Relaxed structures: F-43m GaN(110) on R-3m B6As(10-11)

2 cells of GaN(110) on 1 of B6As(10-11), with [1-12] along [1-10-1]; the film is strained by −3.5% and −3.6% in the plane and +2.3% along its normal. The learned potential PET-MAD placed the film on the substrate, for up to three pairs of terminations. DFT then relaxed up to 6 Å on each side of the interface, with the rest of the substrate held and the rest of the film rigid, and the same atoms of each slab alone.

The interface (8 As, 48 B, 24 Ga and 24 N atoms), relaxed in r2SCAN+rVV10:
104
Lattice="5.3108 0 0 1.773 5.0061 0 0 0 51.2" pbc="T T F"
As 6.034 4.26 6.711
B 3.371 2.381 7.574
B 2.011 1.417 7.658
B 3.516 0.684 7.99
B 1.818 3.082 7.989
B 1.996 0.242 8.944
B 0.895 1.801 8.942
B 4.489 1.944 8.858
B 3.328 3.584 8.858
B 3.495 0.757 9.757
B 1.877 3.042 9.757
B 3.435 2.43 10.218
B 1.99 1.407 10.442
As 6.207 4.388 10.844
As 4.429 3.13 11.801
B 1.575 1.113 12.162
B 0.111 0.078 12.415
B 5.385 1.746 12.873
B 3.443 4.493 12.873
B 2.671 0.725 13.663
B 1.575 2.276 13.663
B 4.42 0.533 13.812
B 1.979 3.989 13.812
B 5.422 1.772 14.602
B 3.48 4.519 14.602
B 1.67 1.18 15.06
B 0.206 0.145 15.313
As 4.436 3.135 15.674
As 2.656 1.877 16.648
B 6.886 4.867 17.009
B 5.422 3.832 17.262
B 3.612 0.493 17.72
B 1.67 3.24 17.72
B 5.113 1.023 18.51
B 2.671 4.478 18.51
B 5.516 2.736 18.659
B 4.42 4.287 18.659
B 3.649 0.519 19.449
B 1.707 3.266 19.449
B 6.981 4.934 19.907
B 5.517 3.898 20.16
As 2.663 1.882 20.516
As 0.885 0.626 21.493
B 5.116 3.617 21.856
B 3.652 2.574 22.102
B 5.203 1.987 22.561
B 3.622 4.249 22.558
B 6.202 3.236 23.354
B 5.126 4.774 23.384
B 3.737 1.482 23.506
B 2.647 3.037 23.48
B 5.238 2.026 24.28
B 3.643 4.282 24.266
B 5.253 3.663 24.807
B 3.729 2.75 24.999
As 1.016 0.739 25.349
N 3.188 2.74 26.453
Ga 1.288 3.429 26.487
Ga 3.188 0.844 26.646
N 5.091 0.324 26.728
Ga 4.095 3.342 28.128
N 5.928 2.802 28.213
N 2.409 0.235 28.277
Ga 0.628 0.91 28.329
N 3.273 2.767 29.802
Ga 1.47 3.388 29.836
N 5.063 0.28 29.898
Ga 3.259 0.863 29.878
Ga 4.125 3.368 31.45
N 2.399 0.266 31.485
Ga 0.602 0.882 31.501
N 5.94 2.783 31.469
N 5.054 0.274 33.098
Ga 3.248 0.873 33.098
N 3.285 2.777 33.098
Ga 1.479 3.376 33.098
N 2.399 0.274 34.723
Ga 0.593 0.873 34.723
N 5.941 2.777 34.723
Ga 4.135 3.376 34.723
N 5.054 0.274 36.349
Ga 3.248 0.873 36.349
N 3.285 2.777 36.349
Ga 1.479 3.376 36.349
N 2.399 0.274 37.975
Ga 0.593 0.873 37.975
N 5.941 2.777 37.975
Ga 4.135 3.376 37.975
N 5.054 0.274 39.6
Ga 3.248 0.873 39.6
N 3.285 2.777 39.6
Ga 1.479 3.376 39.6
N 2.408 0.278 41.228
Ga 0.602 0.877 41.203
N 5.95 2.781 41.228
Ga 4.144 3.38 41.203
N 5.053 0.268 42.838
N 3.284 2.771 42.838
Ga 3.258 0.876 42.883
Ga 1.489 3.379 42.883
Ga 0.762 0.986 44.279
Ga 4.304 3.489 44.279
N 2.425 0.286 44.527
N 5.967 2.789 44.527

The strained slab of F-43m GaN(110) alone (24 Ga and 24 N atoms), relaxed in r2SCAN+rVV10:
48
Lattice="5.3108 0 0 1.773 5.0061 0 0 0 32" pbc="T T F"
N 5.092 0.293 7.003
N 3.323 2.796 7.003
Ga 3.425 0.992 7.242
Ga 1.657 3.495 7.242
N 2.406 0.272 8.692
Ga 0.61 0.879 8.651
N 5.948 2.775 8.692
Ga 4.152 3.382 8.651
N 5.072 0.28 10.309
Ga 3.264 0.88 10.327
N 3.303 2.783 10.309
Ga 1.496 3.383 10.327
N 2.41 0.277 11.939
Ga 0.603 0.876 11.933
N 5.952 2.78 11.939
Ga 4.145 3.379 11.933
N 5.066 0.279 13.558
Ga 3.26 0.878 13.558
N 3.297 2.782 13.558
Ga 1.491 3.381 13.558
N 2.411 0.279 15.184
Ga 0.605 0.878 15.184
N 5.953 2.782 15.184
Ga 4.146 3.381 15.184
N 5.066 0.279 16.809
Ga 3.26 0.878 16.81
N 3.297 2.782 16.809
Ga 1.491 3.381 16.81
N 2.411 0.279 18.435
Ga 0.605 0.878 18.435
N 5.953 2.782 18.435
Ga 4.146 3.381 18.435
N 5.066 0.279 20.061
Ga 3.26 0.878 20.061
N 3.297 2.782 20.061
Ga 1.491 3.381 20.061
N 2.42 0.282 21.688
Ga 0.614 0.882 21.664
N 5.962 2.785 21.688
Ga 4.155 3.385 21.664
N 5.065 0.273 23.298
Ga 3.27 0.881 23.343
N 3.296 2.776 23.298
Ga 1.501 3.384 23.343
Ga 0.774 0.991 24.74
Ga 4.316 3.494 24.74
N 2.437 0.29 24.988
N 5.979 2.793 24.988
